Relaxed structures from a DFT study of these cases:
- W on Ga's site near the interface of amorphous Al2O3 on amorphous InGa3Zn2O8
- W on Ga's site with added H near the interface of amorphous Al2O3 on amorphous InGa3Zn2O8

They can include metastable forms and reference structures, such as a clean host or a free molecule. Learned potentials proposed many of the starting structures, and made any amorphous part.

A periodic cell (Al52Ga29HIn10O158WZn20, charge +3, net moment 1 μB), relaxed in r2SCAN:
271
Lattice="11 0 0 0 11 0 0 0 25.3497" pbc="T T T"
O 7.842 9.369 0.217
Ga 8.327 3.882 0.264
O 0.284 9.909 0.284
In 2.52 3.897 0.43
Zn 7.447 0.294 0.603
Zn 3.619 0.668 0.676
O 5.59 7.193 0.7
Ga 9.577 9.103 0.906
Ga 5.536 5.234 0.954
Ga 3.442 7.34 1.004
O 8.947 5.457 1.106
O 5.818 3.2 1.203
O 3.68 5.463 1.175
In 10.979 6.194 1.219
O 1.519 7.727 1.199
O 9 2.809 1.622
O 3.011 2.282 1.672
Zn 10.943 2.88 1.693
O 3.298 10.101 1.737
O 0.391 0.999 1.771
Zn 1.448 9.695 1.895
O 8.988 10.543 2.12
O 6.263 0.356 2.165
O 0.788 4.484 2.32
O 9.856 7.785 2.3
Ga 6.029 2.094 2.613
Zn 8.296 6.393 2.715
O 5.999 5.503 2.801
O 3.937 7.812 2.798
Ga 10.288 0.378 3.122
O 7.258 7.979 3.108
Zn 8.696 3.646 3.278
Ga 5.625 7.273 3.349
Ga 2.802 1.988 3.442
In 7.294 10.003 3.407
Ga 3.863 9.872 3.451
O 0.373 9.828 3.596
O 4.628 2.544 3.857
Zn 4.736 4.573 3.872
O 0.938 6.725 3.906
Ga 10.691 8.076 3.925
O 7.242 2.458 3.975
Ga 1.257 4.825 4.069
O 2.864 0.336 4.162
O 9.99 1.84 4.268
O 8.74 5.235 4.262
Zn 2.779 7.148 4.31
O 5.434 9.787 4.396
O 1.746 2.954 4.562
O 3.109 5.223 4.728
O 8.604 10.677 4.924
O 2.974 8.898 5.072
Zn 1.592 10.292 5.114
Ga 8.303 1.514 5.21
O 5.209 7.219 5.203
Ga 5.489 2.456 5.534
O 5.868 4.275 5.63
O 10.025 8.015 5.614
Zn 10.729 2.897 5.787
O 0.523 4.697 5.826
Ga 4.666 8.857 5.943
In 7.796 4.965 6.124
O 6.655 1.194 6.183
Zn 4.791 5.849 6.43
O 8.767 2.885 6.481
In 2.457 3.865 6.498
Zn 10.691 6.321 6.502
In 9.09 9.551 6.642
O 4.046 2.428 6.735
O 0.564 10.294 6.711
O 4.562 10.372 7.045
O 7.073 9.13 7.182
O 0.976 2.453 7.39
O 9.105 5.804 7.411
Ga 6.342 10.804 7.383
O 1.21 7.074 7.468
Zn 1.577 0.613 7.638
O 6.271 5.953 7.72
O 3.634 5.08 7.832
Ga 0.776 8.774 7.81
O 4.235 7.956 7.889
O 8.768 0.252 7.997
Ga 4.421 1.837 8.421
In 8.006 2.213 8.423
Zn 2.765 6.735 8.534
O 10.029 8.941 8.553
O 6.102 1.121 8.742
In 6.268 7.812 8.715
Ga 3.87 9.689 8.715
O 3.115 0.651 8.853
Ga 5.426 4.732 8.934
O 2.036 9.358 8.979
Ga 0.342 2.666 9.129
Zn 8.882 5.088 9.142
O 7.142 3.965 9.169
O 9.649 3.194 9.505
O 0.238 0.823 9.629
Ga 9.61 10.828 9.638
O 4.47 3.195 9.673
O 5.51 9.621 9.673
O 1.55 3.87 9.851
O 7.793 7.292 10.038
Ga 9.52 7.889 10.05
O 10.225 6.221 10.171
Zn 1.86 10.948 10.29
O 5.277 5.98 10.353
Zn 6.363 0.153 10.528
O 8.238 0.912 10.526
O 2.321 6.803 10.702
Ga 3.022 3.223 10.784
O 9.895 9.497 10.999
In 0.682 5.277 11.201
Zn 7.162 5.828 11.21
O 3.037 9.805 11.296
O 2.473 1.628 11.506
In 9.109 2.515 11.601
Ga 3.944 6.216 11.579
Ga 2.256 8.333 11.94
O 10.923 3.386 12.13
O 8.151 4.424 12.053
O 3.332 4.512 12.089
O 5.519 0.669 12.309
Zn 3.641 0.173 12.515
O 6.277 7.074 12.547
O 10.351 0.729 12.736
Ga 1.053 1.499 12.765
Ga 10.245 9.71 12.836
O 3.582 7.442 12.944
O 8.761 8.209 13.049
O 0.709 8.422 13.011
H 6.159 10.516 13.247
O 0.524 5.663 13.251
O 1.962 0.005 13.51
Ga 6.242 1.897 13.482
O 8.105 2.043 13.6
O 6.027 3.697 13.609
W 7.112 8.136 13.68
Zn 4.125 4.126 13.778
Al 7.864 4.175 13.776
Al 0.142 4.046 13.892
O 1.363 2.739 14.02
O 6.584 10.052 14.033
Al 0.639 7.094 14.251
O 9.491 4.036 14.591
O 9.731 10.113 14.579
Ga 9.415 0.968 14.703
O 7.501 5.703 14.733
Al 3.738 7.498 14.798
O 4.237 5.719 14.982
O 5.795 7.64 15.13
O 3.448 9.29 15.098
O 5.527 1.436 15.182
O 2.083 6.801 15.175
Al 2.088 10.472 15.169
O 10.324 7.309 15.392
O 3.306 3.464 15.503
Al 5.876 5.809 15.67
Al 6.439 10.991 15.65
Al 1.513 2.514 15.803
O 0.819 4.311 15.76
Al 2.509 5.153 15.825
Al 8.773 6.508 15.793
O 10.56 1.944 15.864
O 8.185 8.282 15.913
O 8.077 0.42 16.028
O 2.361 0.978 16.032
Al 10.019 9.036 16.023
O 0.767 9.631 16.028
Al 4.779 2.761 16.234
Al 9.834 3.582 16.393
O 5.864 4.161 16.481
O 5.732 9.763 16.606
Al 6.62 8.217 16.83
Al 4.078 9.3 16.801
O 9.031 5.184 16.931
O 8.148 2.889 16.985
O 4.074 7.58 16.999
O 6.79 6.391 17.172
Al 7.373 4.422 17.41
Al 8.037 1.263 17.607
O 2.619 5.293 17.567
O 2.934 10.216 17.619
O 4.371 1.987 17.705
O 1.621 2.599 17.74
Al 1.211 9.643 17.771
Al 2.755 1.044 17.926
O 10.226 9.152 18.024
O 10.413 3.494 18.187
Al 2.899 6.947 18.159
O 1.465 7.976 18.24
O 6.578 0.611 18.314
Al 1.296 4.339 18.39
O 9.476 0.871 18.511
O 6.983 8.518 18.52
O 0.978 0.236 18.559
Al 0.024 1.835 18.551
O 0.227 5.741 18.572
Al 9.578 5.067 18.962
Al 7.355 6.814 19.015
Al 10.851 7.433 18.976
O 7.613 4.797 19.112
O 9.104 6.876 19.063
Al 5.215 1.54 19.245
Al 9.562 10.29 19.339
O 4.721 9.318 19.54
Al 6.439 9.958 19.557
O 3.433 0.938 19.673
O 3.526 6.764 19.767
O 1.984 4.249 20.087
O 6.022 6.407 20.106
O 0.581 1.918 20.243
O 6.087 2.856 20.17
O 8.087 10.217 20.231
Al 1.105 0.164 20.469
O 5.725 0.408 20.61
Al 6.209 4.65 20.567
Al 4.949 7.818 20.572
O 2.186 9.732 20.577
O 9.9 4.728 20.674
O 0.268 7.482 20.696
O 10.569 10.306 20.748
Al 3.867 10.461 20.66
Al 3.036 5.49 20.861
Al 1.414 3.025 21.266
O 6.38 8.727 21.314
O 4.458 4.574 21.396
Al 1.81 8.167 21.543
Al 6.693 1.699 21.559
Al 0.148 5.82 21.58
O 8.37 2.376 21.943
O 3.697 8.205 21.859
Al 7.721 9.656 21.89
O 7.281 4.887 22.034
O 1.899 6.264 21.958
Al 8.956 4.224 22.107
O 1.095 0.428 22.261
O 2.779 2.447 22.273
O 0.513 3.989 22.399
O 3.981 10.918 22.481
Al 10.717 10.211 22.589
Al 4.226 3.376 22.681
O 9.187 9.083 22.721
O 7.108 0.141 22.77
O 9.856 5.979 22.82
O 5.715 2.451 22.859
Al 2.567 0.817 23.049
O 0.907 8.853 23.037
Al 6.652 5.769 23.44
O 5.082 6.394 23.381
Al 9.326 7.479 23.54
Al 4.269 7.899 23.474
Al 5.451 10.809 23.5
Al 8.769 1.725 23.559
O 10.078 0.554 23.901
O 9.343 3.596 23.926
O 7.645 7.134 23.998
Al 0.113 3.975 24.077
O 5.487 9.121 24.053
O 4.117 3.485 24.442
O 2.961 8.026 24.64
O 2.174 0.548 24.706
Al 5.766 2.591 24.765
O 6.705 4.6 24.824
Al 1.134 8.408 24.783
O 5.217 0.837 24.921
O 7.588 1.96 24.876
O 0.976 5.187 24.99
O 10.341 7.72 24.978
Al 6.641 8.195 25.042
O 0.606 2.619 25.101
Al 0.476 0.763 25.25

A periodic cell (Al52Ga29HIn10O158WZn20, charge +3, net moment 1 μB), relaxed in r2SCAN:
271
Lattice="11 0 0 0 11 0 0 0 25.3497" pbc="T T T"
Ga 8.349 3.869 0.218
O 7.843 9.373 0.227
O 0.271 9.901 0.282
In 2.508 3.902 0.422
Zn 7.489 0.309 0.686
Zn 3.591 0.692 0.676
O 5.604 7.192 0.724
Ga 9.571 9.097 0.915
Ga 5.539 5.226 0.952
Ga 3.436 7.331 0.995
O 8.933 5.439 1.147
O 5.788 3.192 1.209
O 3.682 5.461 1.173
In 10.963 6.186 1.225
O 1.511 7.718 1.2
O 8.974 2.807 1.622
O 0.371 0.999 1.744
O 2.987 2.302 1.684
Zn 10.922 2.881 1.671
O 3.284 10.127 1.742
Zn 1.443 9.69 1.883
O 8.969 10.548 2.142
O 6.257 0.362 2.207
O 0.76 4.478 2.334
O 9.853 7.795 2.32
Ga 6.031 2.109 2.627
Zn 8.29 6.426 2.719
O 6.012 5.503 2.797
O 3.931 7.828 2.776
Ga 10.293 0.389 3.106
O 7.251 8.001 3.126
Zn 8.661 3.727 3.229
Ga 5.617 7.28 3.311
Ga 3.859 9.9 3.449
Ga 2.808 2.018 3.457
In 7.283 10.015 3.464
O 0.363 9.838 3.587
O 4.635 2.572 3.875
Zn 4.741 4.6 3.874
O 0.921 6.729 3.921
Ga 10.687 8.087 3.948
O 7.258 2.495 3.972
Ga 1.24 4.83 4.075
O 2.873 0.366 4.171
O 10.025 1.82 4.283
O 8.755 5.275 4.28
Zn 2.777 7.146 4.27
O 5.411 9.807 4.429
O 1.74 2.957 4.592
O 3.097 5.224 4.695
O 2.928 8.908 5.028
O 8.583 10.693 4.982
Zn 1.572 10.328 5.083
Ga 8.336 1.554 5.19
O 5.177 7.23 5.162
Ga 5.508 2.508 5.547
O 5.908 4.315 5.643
O 10.087 8.066 5.671
Zn 10.774 2.887 5.794
O 0.529 4.712 5.846
Ga 4.581 8.844 5.936
O 6.691 1.252 6.191
In 7.854 4.999 6.151
Zn 4.839 5.883 6.423
O 8.805 2.914 6.482
In 2.483 3.908 6.497
Zn 10.755 6.354 6.538
O 4.062 2.441 6.744
In 9.148 9.608 6.708
O 0.644 10.329 6.738
O 4.526 10.418 7.006
O 7.131 9.206 7.281
Ga 6.296 10.828 7.298
O 1.017 2.477 7.429
O 9.164 5.855 7.476
O 1.283 7.052 7.535
Zn 1.701 0.664 7.594
O 6.371 6.024 7.699
O 3.687 5.102 7.787
O 4.213 8.011 7.772
Ga 0.881 8.774 7.781
O 8.982 0.308 8.046
Ga 4.465 1.901 8.446
In 8.031 2.18 8.402
O 10.15 8.927 8.581
O 6.123 1.098 8.718
Zn 2.845 6.702 8.682
In 6.18 7.835 8.7
Ga 3.889 9.736 8.683
O 3.163 0.708 8.895
Ga 5.46 4.814 8.93
O 2.087 9.414 8.975
O 7.139 3.952 9.075
Zn 8.849 4.989 9.1
Ga 0.395 2.706 9.17
O 9.675 3.209 9.522
O 4.523 3.271 9.671
O 5.461 9.607 9.721
Ga 9.683 10.935 9.745
O 0.288 0.93 9.814
O 1.593 3.923 9.898
O 4.991 6.292 10.011
Ga 9.738 8.048 10.129
O 7.811 7.84 10.236
Zn 1.88 10.948 10.288
Zn 6.31 0.204 10.537
O 8.227 0.93 10.531
O 9.871 6.249 10.487
O 2.04 6.852 10.626
Ga 3.112 3.327 10.827
H 7.421 8.486 10.847
O 10.11 9.61 11.102
In 0.665 5.335 11.201
O 2.945 9.796 11.38
O 2.534 1.725 11.576
In 9.103 2.514 11.637
Zn 8.163 6.183 11.724
Ga 4.483 6.278 11.758
Ga 2.27 8.205 11.887
O 5.386 0.892 12.125
O 10.955 3.415 12.117
O 3.582 4.632 12.06
O 8.181 4.362 12.156
Zn 3.634 0.191 12.428
O 6.185 6.813 12.448
O 10.281 0.918 12.744
Ga 0.999 1.688 12.665
O 3.618 7.435 12.933
Ga 10.766 10.001 12.904
O 8.595 7.76 13.007
O 0.766 8.36 13.023
O 0.451 5.659 13.256
Ga 6.193 1.834 13.433
O 1.542 10.935 13.434
O 8.05 2.034 13.633
W 6.948 8.077 13.619
O 6.002 3.636 13.706
Zn 4.104 4.085 13.799
Al 0.126 4.062 13.936
Al 7.814 4.067 13.862
O 6.703 9.881 13.931
O 1.388 2.786 14.019
Al 0.613 7.075 14.258
O 9.746 10.066 14.467
O 9.477 3.995 14.627
Ga 9.39 0.939 14.674
O 7.467 5.66 14.757
Al 3.689 7.478 14.802
O 4.211 5.691 15.009
O 3.378 9.314 15.013
O 5.522 1.319 15.132
O 5.748 7.588 15.062
Al 1.979 10.455 15.096
O 2.06 6.758 15.16
O 10.304 7.271 15.394
Al 6.484 10.845 15.435
O 3.315 3.417 15.515
Al 5.852 5.753 15.691
O 10.551 1.908 15.849
Al 1.504 2.49 15.795
O 0.818 4.295 15.783
Al 2.516 5.12 15.83
Al 8.752 6.477 15.797
O 8.071 0.336 15.99
O 2.34 0.937 15.952
O 8.208 8.244 15.996
Al 9.968 9.006 15.97
O 0.715 9.607 16.018
Al 4.803 2.673 16.191
Al 9.805 3.529 16.412
O 5.852 4.104 16.503
O 5.731 9.738 16.522
Al 4.052 9.341 16.699
Al 6.625 8.219 16.848
O 8.981 5.139 16.942
O 4.02 7.615 16.916
O 8.125 2.818 16.992
O 6.715 6.396 17.182
Al 7.352 4.35 17.432
Al 8.008 1.172 17.573
O 2.619 5.287 17.568
O 2.921 10.194 17.601
O 4.373 1.911 17.668
O 1.619 2.561 17.718
Al 1.185 9.616 17.758
Al 2.747 1.007 17.912
O 10.231 9.122 18.049
Al 2.902 6.955 18.13
O 10.4 3.459 18.185
O 1.456 7.95 18.218
O 6.576 0.553 18.361
Al 1.285 4.321 18.37
O 9.46 0.822 18.49
Al 0.007 1.799 18.545
O 6.958 8.519 18.538
O 0.977 0.215 18.552
O 0.203 5.713 18.566
Al 9.557 5.046 18.973
Al 7.335 6.803 19.004
Al 10.835 7.417 18.954
O 7.582 4.783 19.117
O 9.083 6.852 19.055
Al 5.197 1.51 19.233
Al 9.555 10.252 19.345
O 4.731 9.333 19.575
Al 6.439 9.983 19.554
O 3.44 0.915 19.667
O 3.538 6.766 19.738
O 6.044 2.874 20.131
O 1.98 4.23 20.065
O 6.024 6.42 20.125
O 0.576 1.9 20.235
O 8.085 10.176 20.25
Al 1.094 0.149 20.469
Al 6.193 4.667 20.565
Al 4.95 7.825 20.586
O 2.175 9.718 20.577
O 5.745 0.429 20.654
O 9.871 4.693 20.683
O 0.26 7.474 20.672
Al 3.849 10.445 20.679
Al 3.027 5.486 20.826
O 10.561 10.298 20.753
Al 1.401 3.019 21.257
O 4.446 4.581 21.395
O 6.353 8.722 21.386
Al 6.653 1.776 21.502
Al 1.798 8.145 21.532
Al 0.132 5.811 21.561
O 1.892 6.252 21.925
O 3.683 8.191 21.861
Al 7.726 9.616 21.899
O 8.333 2.344 21.957
O 7.262 4.865 22.038
Al 8.939 4.187 22.14
O 1.095 0.408 22.263
O 2.772 2.437 22.261
O 0.515 3.99 22.394
O 3.981 10.908 22.492
Al 10.721 10.182 22.586
Al 4.207 3.379 22.678
O 9.19 9.059 22.721
O 7.189 0.129 22.846
O 9.865 6.014 22.791
O 5.697 2.441 22.852
O 0.902 8.826 23.036
Al 2.562 0.814 23.05
Al 6.65 5.759 23.447
O 5.083 6.396 23.406
Al 8.553 1.407 23.475
Al 9.326 7.469 23.548
Al 4.27 7.903 23.474
Al 5.452 10.812 23.518
O 10.036 0.487 23.874
O 9.32 3.715 23.931
O 7.646 7.122 24.016
Al 0.084 3.976 24.067
O 5.484 9.126 24.072
O 4.103 3.484 24.438
O 2.958 8.025 24.641
O 2.153 0.551 24.705
Al 5.755 2.594 24.774
O 6.689 4.58 24.827
Al 1.126 8.393 24.783
O 5.19 0.848 24.922
O 7.579 1.931 24.877
O 0.965 5.177 24.996
O 10.332 7.707 24.995
O 0.569 2.61 25.083
Al 6.643 8.193 25.051
Al 0.444 0.76 25.224

A periodic cell (Al52Ga29HIn10O158WZn20, charge +4), relaxed in r2SCAN:
271
Lattice="11 0 0 0 11 0 0 0 25.3497" pbc="T T T"
O 7.825 9.376 0.243
Ga 8.328 3.881 0.263
O 0.288 9.922 0.275
In 2.521 3.919 0.428
Zn 7.322 0.285 0.492
Zn 3.625 0.689 0.649
O 5.591 7.209 0.73
Ga 9.581 9.119 0.902
Ga 5.538 5.248 0.956
Ga 3.439 7.357 1.016
O 8.941 5.458 1.108
O 5.826 3.213 1.206
O 3.682 5.478 1.194
In 10.974 6.199 1.205
O 1.517 7.736 1.206
O 9.012 2.81 1.624
O 3.025 2.296 1.653
Zn 10.95 2.895 1.688
O 3.305 10.095 1.676
O 0.424 1.014 1.774
Zn 1.45 9.705 1.883
O 6.27 0.36 2.133
O 9.035 10.528 2.134
O 0.796 4.5 2.317
O 9.856 7.781 2.297
Ga 6.042 2.091 2.602
Zn 8.306 6.4 2.719
O 5.988 5.502 2.815
O 3.943 7.843 2.829
Ga 10.325 0.38 3.116
O 7.258 7.971 3.164
Zn 8.687 3.645 3.267
In 7.331 10.007 3.337
Ga 2.796 1.985 3.414
Ga 5.624 7.259 3.362
Ga 3.864 9.889 3.386
O 0.397 9.819 3.599
O 4.625 2.524 3.84
Zn 4.706 4.542 3.833
O 0.968 6.737 3.922
Ga 10.706 8.071 3.912
O 7.243 2.446 3.977
O 2.847 0.324 4.117
Ga 1.268 4.841 4.067
O 9.994 1.801 4.294
O 8.736 5.224 4.261
O 5.446 9.9 4.334
Zn 2.785 7.183 4.362
O 1.766 2.969 4.542
O 3.131 5.245 4.751
O 8.55 10.653 4.941
O 3.016 8.931 5.12
Zn 1.604 10.294 5.124
Ga 8.293 1.493 5.21
O 5.234 7.273 5.259
Ga 5.474 2.442 5.521
O 5.84 4.264 5.605
O 10.024 7.972 5.594
Zn 10.719 2.892 5.778
O 0.514 4.684 5.817
Ga 4.771 8.982 5.818
In 7.77 4.939 6.101
O 6.633 1.187 6.187
Zn 4.734 5.815 6.386
O 8.756 2.87 6.485
In 2.446 3.827 6.492
Zn 10.659 6.287 6.503
In 9.09 9.504 6.602
O 4.032 2.381 6.719
O 0.512 10.252 6.683
O 7.079 9.077 7.206
O 4.682 10.196 7.2
O 0.967 2.442 7.39
O 9.044 5.818 7.402
Ga 6.474 10.812 7.419
O 1.181 7.047 7.487
Zn 1.457 0.567 7.7
O 6.196 5.891 7.705
O 3.593 5.061 7.821
Ga 0.721 8.741 7.808
O 8.618 0.206 7.98
Ga 4.392 1.788 8.405
In 8.003 2.234 8.433
O 4.181 7.882 8.471
O 9.972 8.951 8.539
Zn 2.678 6.643 8.612
In 6.262 7.741 8.636
O 3.107 0.574 8.832
O 6.076 1.093 8.764
Ga 3.762 9.66 8.815
Ga 5.376 4.697 8.956
O 1.892 9.395 9.018
Ga 0.32 2.697 9.12
Zn 8.831 5.091 9.136
O 7.103 3.951 9.182
O 0.188 0.815 9.528
O 9.636 3.232 9.506
O 4.402 3.158 9.646
Ga 9.563 10.812 9.612
O 1.513 3.889 9.882
O 7.724 7.32 10.019
Ga 9.46 7.899 10.036
O 5.513 9.715 9.97
O 10.163 6.237 10.147
Zn 1.806 10.967 10.315
O 8.265 0.988 10.478
O 5.259 5.873 10.455
Zn 6.376 0.444 10.637
Ga 2.979 3.195 10.796
O 2.225 6.757 10.755
H 5.215 9.242 10.763
O 9.8 9.489 10.994
In 0.568 5.278 11.233
Zn 7.106 5.903 11.235
O 3.082 9.779 11.256
O 2.396 1.586 11.455
In 9.113 2.528 11.632
Ga 3.844 6.142 11.568
Ga 2.241 8.334 11.942
O 8.161 4.521 12.036
O 3.323 4.439 12.133
O 5.395 1.031 12.197
O 10.873 3.435 12.157
Zn 3.7 0.197 12.485
O 6.353 7.401 12.507
O 10.433 0.653 12.632
Ga 1.091 1.418 12.809
Ga 10.24 9.703 12.823
O 3.606 7.435 12.897
O 0.713 8.43 13.026
O 8.846 8.167 13.156
O 0.442 5.682 13.294
O 8.155 1.817 13.498
Ga 6.311 1.935 13.487
O 2.067 10.969 13.515
O 6.163 3.763 13.719
Zn 4.216 4.117 13.78
Al 7.884 4.421 13.753
W 7.202 8.157 13.838
Al 0.112 4.04 13.917
O 1.327 2.709 14.014
O 6.71 9.902 13.969
Al 0.605 7.106 14.294
O 9.416 3.998 14.589
O 7.558 5.996 14.646
O 9.782 10.123 14.59
Ga 9.379 0.939 14.72
Al 3.745 7.502 14.727
O 4.247 5.731 14.963
O 5.559 1.423 15.146
O 3.466 9.257 15.118
O 2.099 6.81 15.151
O 5.762 7.648 15.158
Al 2.135 10.468 15.188
O 3.34 3.461 15.474
O 10.33 7.33 15.504
Al 6.455 10.916 15.481
O 0.839 4.312 15.726
Al 5.849 5.861 15.722
Al 1.52 2.521 15.795
Al 2.522 5.154 15.798
O 10.534 1.933 15.853
O 8.147 8.32 15.904
O 8.047 0.377 16.02
O 2.377 0.992 16.029
Al 8.76 6.572 15.959
O 0.808 9.644 16.042
Al 10.07 9.08 16.052
Al 4.81 2.747 16.216
Al 9.759 3.513 16.399
O 5.873 4.199 16.477
O 5.738 9.807 16.577
Al 4.101 9.295 16.812
O 8.988 5.115 16.906
Al 6.576 8.254 16.87
O 8.093 2.826 17.011
O 6.866 6.426 17.149
O 4.186 7.586 17.094
Al 7.358 4.365 17.448
O 2.647 5.3 17.543
Al 7.998 1.19 17.609
O 2.958 10.228 17.611
O 4.398 2.001 17.701
O 1.621 2.611 17.726
Al 1.247 9.646 17.788
Al 2.771 1.058 17.921
O 10.247 9.152 18.021
O 10.377 3.467 18.172
Al 2.942 6.943 18.17
O 1.498 7.965 18.219
O 6.571 0.574 18.387
Al 1.33 4.341 18.375
O 9.471 0.835 18.488
Al 0.011 1.824 18.543
O 0.234 5.718 18.532
O 6.99 8.534 18.541
O 0.994 0.246 18.553
Al 9.591 5.045 18.946
Al 10.881 7.416 18.94
Al 7.37 6.822 19.021
O 9.122 6.866 18.965
O 7.612 4.807 19.122
Al 5.215 1.543 19.262
Al 9.561 10.273 19.347
O 4.731 9.332 19.559
Al 6.441 9.989 19.574
O 3.441 0.95 19.668
O 3.531 6.766 19.788
O 1.991 4.258 20.08
O 6.03 6.421 20.103
O 0.574 1.925 20.232
O 6.086 2.87 20.171
O 8.093 10.212 20.253
Al 1.103 0.172 20.463
Al 6.204 4.663 20.578
Al 4.956 7.831 20.586
O 2.186 9.74 20.562
O 5.714 0.424 20.654
O 9.896 4.752 20.663
O 0.273 7.478 20.665
O 10.576 10.304 20.747
Al 3.866 10.472 20.666
Al 3.033 5.498 20.876
Al 1.407 3.033 21.256
O 6.378 8.729 21.349
O 4.46 4.591 21.408
Al 1.81 8.174 21.535
Al 6.697 1.718 21.566
Al 0.145 5.833 21.576
O 8.373 2.393 21.941
O 3.692 8.217 21.864
Al 7.722 9.662 21.91
O 7.282 4.903 22.037
O 1.891 6.274 21.963
Al 8.959 4.241 22.105
O 1.092 0.439 22.253
O 2.773 2.462 22.267
O 0.503 3.998 22.387
O 3.965 10.925 22.488
Al 10.719 10.22 22.589
Al 4.221 3.385 22.682
O 9.191 9.093 22.733
O 7.117 0.151 22.79
O 9.854 5.995 22.813
O 5.713 2.468 22.86
Al 2.558 0.835 23.042
O 0.906 8.857 23.029
Al 6.653 5.782 23.444
O 5.084 6.412 23.403
Al 9.325 7.488 23.545
Al 4.263 7.915 23.478
Al 5.446 10.815 23.482
Al 8.78 1.744 23.555
O 10.083 0.569 23.898
O 9.347 3.614 23.923
O 7.646 7.144 24.01
Al 0.116 3.985 24.07
O 5.479 9.137 24.066
O 4.115 3.495 24.444
O 2.958 8.031 24.646
O 2.175 0.568 24.699
Al 5.774 2.625 24.757
O 6.699 4.61 24.825
Al 1.137 8.417 24.777
O 5.252 0.844 24.918
O 7.592 1.994 24.865
O 0.979 5.201 24.979
O 10.342 7.731 24.981
Al 6.632 8.199 25.046
O 0.606 2.634 25.101
Al 0.478 0.777 25.245
